Relaxed point defects in SiS2 (P21/c)

Each is one defect in a periodic cell, named by the atoms that it adds and removes. Nearby atoms may have rearranged, and its site needn't be the most stable one. Unless it was free, the lattice is the bulk crystal's, which may come from another functional.

One interstitial Ge atom (GeS32Si16, charge +4), loosely relaxed in r2SCAN+rVV10:
49
Lattice="4.807 -7.8154 5.6702 4.807 7.8154 5.6702 -2.7689 0 11.3541" pbc="T T T"
Si 0.642 0.952 0.83
S 1.054 1.139 2.876
Si 4.232 -1.094 4.998
Si 4.199 6.844 5.071
S 3.34 0.745 5.624
S 3.341 -2.911 5.688
S 0.054 -0.96 5.651
S 3.148 5.095 5.663
Si -0.723 0.938 6.349
Si 5.326 1.045 6.338
Si 3.562 -2.922 7.801
Si 3.487 4.927 7.778
S 2.756 -4.795 8.448
S 5.682 1.116 8.448
S 2.66 3.065 8.431
S 2.53 -1.146 8.486
S -0.419 0.981 8.479
S 5.471 4.741 8.511
S 5.518 -3.064 8.652
Si 4.683 2.853 9.128
Si 4.731 -4.971 9.227
Si 2.917 -1.277 10.53
Si 2.93 6.81 10.5
S 4.986 -5.087 11.343
S 4.913 2.896 11.277
S 1.821 -2.821 11.384
S 4.782 -0.784 11.396
S 1.995 0.842 11.425
S 8.292 0.947 11.401
S -1.352 -0.871 11.46
S 1.578 5.165 11.52
Ge 1.064 2.89 11.742
Si 4.076 1.127 12.035
Si 2.199 -2.866 13.53
Si 2.07 5.171 13.662
S 1.431 -4.796 14.091
S 1.189 3.171 14.09
S 4.238 -3.112 14.161
S 1.19 -1.151 14.224
S 7.263 -1.143 14.151
S 4.279 1.108 14.151
S 4.06 4.776 14.222
Si 3.445 -5.015 14.648
Si 3.354 2.856 14.852
S 3.612 -4.983 16.932
S 3.403 2.887 16.945
S 6.849 0.716 17.001
S 3.454 -0.78 17.057
S 5.914 -0.916 19.972

One interstitial Ge atom (GeS32Si16), loosely relaxed in r2SCAN+rVV10:
49
Lattice="4.807 -7.8154 5.6702 4.807 7.8154 5.6702 -2.7689 0 11.3541" pbc="T T T"
S 0.896 1.15 2.772
Si 4.12 -1.429 5.033
Si 4.13 6.7 5.055
S 3.603 0.596 5.601
S 0.193 -0.717 5.653
S 2.728 -2.904 5.8
S 3.084 5.002 5.762
Si -0.552 1.187 6.256
Si 5.333 -6.881 6.353
Si 3.246 -2.9 7.838
Si 3.408 4.971 7.879
S 5.346 -2.981 8.358
S -0.341 1.148 8.382
S 5.584 1.145 8.522
S 2.565 3.113 8.508
S 2.655 -4.803 8.587
S 2.4 -1.119 8.64
S 5.387 4.712 8.623
Si 4.719 -4.909 9.111
Si 4.554 2.842 9.239
Si 2.728 -1.108 10.748
Si 2.985 6.915 10.661
S 5.208 -4.87 11.197
S 8.147 0.786 11.325
S 1.833 -2.922 11.413
S 1.869 0.741 11.385
S 4.813 2.783 11.362
S 2.025 5.172 11.405
S -1.465 -0.973 11.515
S 4.715 -0.837 11.476
Si 3.865 1.031 12.088
Si 1.996 -2.954 13.528
Si 2.192 5.059 13.531
S 1.297 3.188 14.036
S 1.322 -4.902 14.112
S 7.341 -1.03 14.244
S 4.149 1.102 14.208
S 4.012 -3.067 14.33
S 0.921 -1.313 14.271
S 4.155 4.755 14.285
Si 3.318 -5.068 14.816
Si 3.242 2.909 14.887
S 3.625 -5.231 16.917
S 7.076 1.025 16.903
Ge 3.568 -2.303 17.023
S 3.368 3.048 17.002
S 4.303 -0.171 17.299
Si 2.741 1.134 17.724
S 5.993 -1.048 19.963

One interstitial Ge atom (GeS32Si16, charge -2), loosely relaxed in r2SCAN+rVV10:
49
Lattice="4.807 -7.8154 5.6702 4.807 7.8154 5.6702 -2.7689 0 11.3541" pbc="T T T"
Si 0.634 0.919 0.767
S 1.036 1.116 2.842
Si 3.88 -1.352 4.822
Si 4.155 6.689 5.122
S 3.561 0.763 5.373
S 2.475 -2.722 5.62
S -0.051 -0.835 5.706
S 3.072 5 5.822
Si 3.858 -2.649 7.449
Si 3.351 4.996 7.928
S 3.133 -4.614 8.159
S -0.486 1.03 8.443
S 2.64 -1.134 8.515
S 5.486 1.186 8.51
S 2.506 3.139 8.564
S 5.323 4.763 8.684
S 5.814 -2.969 9.029
Si 4.963 -4.825 9.196
Si 4.502 2.878 9.274
Si 2.9 -1.154 10.591
S 1.953 0.674 11.246
S 5.138 -5.051 11.333
S 1.995 -2.969 11.288
S 8.235 0.785 11.411
S 4.794 2.799 11.389
S 4.817 -0.81 11.502
S 1.773 5.148 11.462
S -1.444 -1.033 11.577
Si 4.081 -6.732 11.988
Si 3.877 1.013 12.08
Si 2.096 -2.949 13.427
Si 2.113 5.042 13.568
S 0.982 -1.26 13.998
S 1.321 -4.824 14.148
S 1.274 3.171 14.136
S 4.098 -3.175 14.193
S 4.127 1.094 14.21
S 4.116 4.756 14.24
S 7.212 -1.032 14.278
Si 3.323 -5.064 14.836
Si 3.247 2.912 14.905
Si 7.557 -0.933 16.379
S 3.71 -5.268 16.937
S 6.892 1.015 16.929
S 3.446 3.002 17.013
Ge 2.957 -2.315 17.229
S 4.108 -0.337 17.446
Si 2.653 1.108 17.696
S 6.004 -1.033 20.035

One interstitial Ge atom (GeS32Si16, charge -1, atomic moments summing to 0.4 μB), loosely relaxed in r2SCAN+rVV10:
49
Lattice="4.807 -7.8154 5.6702 4.807 7.8154 5.6702 -2.7689 0 11.3541" pbc="T T T"
S 0.879 1.065 2.789
Si 4.221 -1.44 5.107
S 3.586 0.613 5.537
S 0.214 -0.837 5.704
S 3.03 5.074 5.749
S 2.848 -2.98 5.816
Si 5.337 -6.835 6.36
Si -0.487 1.064 6.374
Si 3.353 -2.98 7.863
Si 3.404 5.012 7.856
S 5.393 -3.119 8.502
S -0.345 1.032 8.504
S 5.55 1.147 8.47
S 2.556 3.15 8.475
S 2.664 -4.865 8.637
S 2.469 -1.181 8.614
S 5.39 4.726 8.577
Si 4.702 -5.02 9.237
Si 4.55 2.852 9.187
Si 2.729 -1.122 10.725
Si 8.899 -1.054 10.696
Si 3.006 6.883 10.684
S 5.265 -5.012 11.292
S 1.844 0.741 11.309
S 8.139 0.841 11.327
S 4.794 2.812 11.31
S 1.823 -2.919 11.403
S 1.954 5.179 11.366
S -1.494 -0.932 11.461
S 4.697 -0.801 11.49
Si 3.819 1.074 12.043
Si 2.078 -2.988 13.522
Si 2.095 5.092 13.49
S 1.209 3.224 14.01
S 1.356 -4.921 14.111
S 4.118 -3.205 14.164
S 4.08 1.168 14.161
S 4.068 4.802 14.23
S 1.034 -1.345 14.293
S 7.372 -0.991 14.259
Si 3.355 -5.086 14.824
Si 3.161 2.962 14.856
S 3.584 -5.14 16.951
S 7.143 0.976 17.003
S 3.258 3.145 16.964
S 4.325 0.032 17.098
Ge 3.555 -2.119 17.306
Si 2.714 1.186 17.66
S 5.911 -1.003 19.932

One interstitial Ge atom (GeS32Si16, charge +1, atomic moments summing to 0.5 μB), relaxed in r2SCAN+rVV10:
49
Lattice="4.807 -7.8154 5.6702 4.807 7.8154 5.6702 -2.7689 0 11.3541" pbc="T T T"
S 0.878 1.123 2.797
Si 4.231 -0.957 5.009
Si 4.174 6.679 4.991
S 3.404 0.904 5.637
S 3.357 -2.765 5.746
S 0.052 -0.822 5.678
S 3.189 4.938 5.695
Si 5.338 -6.91 6.377
Si 3.499 4.922 7.815
Si 3.427 -2.789 7.872
S 2.675 -4.722 8.408
S -0.533 1.066 8.415
S 5.693 1.129 8.451
S 2.7 3.049 8.457
S 2.482 -1.048 8.597
S 5.487 4.737 8.566
S 5.415 -3.014 8.707
Si 4.639 -4.987 9.184
Si 4.696 2.855 9.199
Si 2.878 6.764 10.598
Si 2.816 -1.025 10.722
S 4.95 -5.004 11.283
S 8.184 0.77 11.265
S 2.042 0.86 11.347
S 5.02 2.815 11.304
S 1.846 -2.781 11.429
S 4.823 -0.827 11.414
S 2.007 4.959 11.364
S -1.424 -0.96 11.467
Si 4.008 -6.783 11.973
Si 4.055 1.069 12.041
Si 2.106 -2.829 13.546
Si 2.21 4.932 13.518
S 1.288 -4.73 14.121
S 4.41 1.113 14.145
S 1.432 3.058 14.126
S 7.33 -1.127 14.174
S 4.207 4.76 14.244
S 4.101 -3.094 14.29
S 1.143 -1.067 14.256
Si 3.287 -5.004 14.766
Si 3.44 2.864 14.876
S 3.69 -5.281 16.884
S 6.829 0.798 16.903
S 3.493 -0.61 16.976
S 3.661 2.935 16.999
Si 2.634 1.223 17.7
Ge 4.206 -3.067 17.962
S 6.006 -1.128 19.883

One interstitial Ge atom (GeS32Si16, charge +3, atomic moments summing to 0.7 μB), relaxed in r2SCAN+rVV10:
49
Lattice="4.807 -7.8154 5.6702 4.807 7.8154 5.6702 -2.7689 0 11.3541" pbc="T T T"
S 1.068 1.139 2.832
Si 4.174 -1.121 5.022
Si 4.241 6.826 5.095
S 3.305 0.759 5.584
S 3.268 -2.908 5.725
S 0.053 -0.831 5.663
S 3.173 5.088 5.739
Si 5.285 1.059 6.292
Si -0.663 1.086 6.353
Si 3.561 -2.912 7.836
Si 3.418 5.066 7.846
S 5.561 1.108 8.446
S 2.509 3.128 8.414
S 2.809 -4.802 8.48
S -0.404 1.049 8.477
S 5.562 -3.047 8.569
S 2.507 -1.181 8.556
S 5.368 4.722 8.64
Si 4.558 2.819 9.1
Si 4.817 -4.951 9.193
Si 2.839 -1.276 10.633
Ge 1.779 2.98 10.992
S 5.114 -4.991 11.311
S 4.409 2.814 11.289
S 1.883 -2.985 11.413
S 4.826 -0.874 11.363
S 8.342 0.933 11.378
S -1.319 -0.878 11.461
S 1.626 5.395 11.496
S 1.866 0.476 11.577
Si 3.932 0.856 12.149
Si -2.032 1.028 12.102
Si 2.147 -2.94 13.545
Si 2.13 5.114 13.609
S 1.365 3.093 13.845
S 1.379 -4.829 14.183
S 4.17 -3.111 14.221
S 1.119 -1.215 14.247
S 7.262 -0.999 14.206
S 4.327 1.076 14.208
S 4.119 4.766 14.239
Si 3.394 -5.014 14.798
Si 3.318 2.854 14.813
Si 7.695 -0.854 16.273
S 3.764 -5.008 16.94
S 3.41 2.87 16.934
S 6.911 0.958 17.013
S 3.393 -0.798 17.094
S 5.93 -1.01 20.005

One interstitial Ge atom (GeS64Si32, charge +2), relaxed in r2SCAN+rVV10:
97
Lattice="-3.4226 -7.8154 -11.3473 -3.4226 7.8154 -11.3473 8.9603 0 -11.361" pbc="T T T"
Si 0.152 -1.065 -29.046
S -0.671 0.82 -28.448
S 2.264 2.816 -28.408
S 2.145 -0.819 -28.316
Si 1.307 1.038 -27.69
S 1.612 1.097 -25.583
S 1.447 -3.058 -25.481
S -1.529 -1.085 -25.494
S 4.632 -1.086 -25.506
Si 0.639 2.849 -24.867
Si -1.233 -1.059 -23.38
Si 4.886 -1.06 -23.41
Si 4.935 6.756 -23.382
S -2.021 0.832 -22.76
S 0.952 2.795 -22.75
S -2.221 -2.798 -22.657
S 4.156 0.821 -22.747
S 3.979 5.008 -22.656
S 4.03 -2.837 -22.622
S -5.458 -0.822 -22.606
S 0.765 -0.844 -22.649
Si -0.025 1.043 -22.041
Si -1.939 -2.841 -20.543
Si 4.077 -2.785 -20.489
Si 4.281 4.959 -20.539
S -2.603 3.093 -19.966
S 3.392 -4.729 -19.928
S 0.285 1.062 -19.915
S -5.925 1.207 -19.909
S 3.479 3.062 -19.946
S 0.05 -3.069 -19.797
S -2.912 -1.091 -19.818
S 3.149 -1.038 -19.792
S 6.277 4.719 -19.814
S 3.316 6.712 -19.822
S 0.242 4.705 -19.75
S 6.052 -2.926 -19.574
Si -0.754 -4.956 -19.21
Si -0.621 2.814 -19.162
Si 5.457 2.853 -19.186
Si 5.359 -4.98 -19.148
Si -2.624 -1.04 -17.707
Si 3.49 -1.011 -17.656
S -0.48 -5.023 -17.089
S -3.421 0.848 -17.094
S 2.718 0.884 -17.063
S -0.429 2.806 -17.051
S 5.737 2.807 -17.078
S -3.618 -2.785 -16.984
S 2.548 -2.788 -16.974
S -0.633 -0.832 -16.959
S 5.495 -0.81 -16.961
S 2.599 5.008 -16.978
Si -1.43 1.053 -16.359
Si 4.721 1.087 -16.344
Si 2.871 -2.858 -14.861
Si -3.339 -2.833 -14.88
Si 2.873 4.98 -14.857
Si -3.346 4.962 -14.843
S -1.18 -6.726 -14.274
S -4.143 -4.72 -14.269
S 2.067 -4.74 -14.252
S 1.901 -1.09 -14.159
S 8.074 -1.092 -14.152
S -1.151 1.11 -14.238
S 5.035 1.123 -14.235
S -4.139 3.07 -14.246
S 2.069 3.097 -14.244
S -1.338 -3.055 -14.138
S 4.86 -3.076 -14.127
S -1.347 4.745 -14.129
Si -2.14 -4.96 -13.613
Si -2.141 2.854 -13.539
Si 4.063 2.878 -13.523
Si 2.275 -0.992 -12.074
S -1.816 -5.076 -11.472
S -1.987 -0.78 -11.427
S 1.413 0.84 -11.431
S 7.546 0.84 -11.422
S -1.834 2.805 -11.405
S 4.354 2.848 -11.403
S 1.407 -2.823 -11.313
S 4.244 -0.781 -11.311
Si -2.868 -6.78 -10.663
Si 3.407 1.092 -10.682
Si -2.827 1.12 -10.635
Ge -1.179 -2.768 -10.078
Si 1.733 -2.88 -9.185
S 3.658 1.107 -8.567
S 0.68 3.084 -8.594
S 0.59 -1.173 -8.518
S -2.521 1.074 -8.547
Si 0.762 -1.087 -6.324
S -0.034 0.811 -5.79
S -0.215 -2.829 -5.629
S 2.761 -0.855 -5.643
Si 1.965 1.046 -5.054
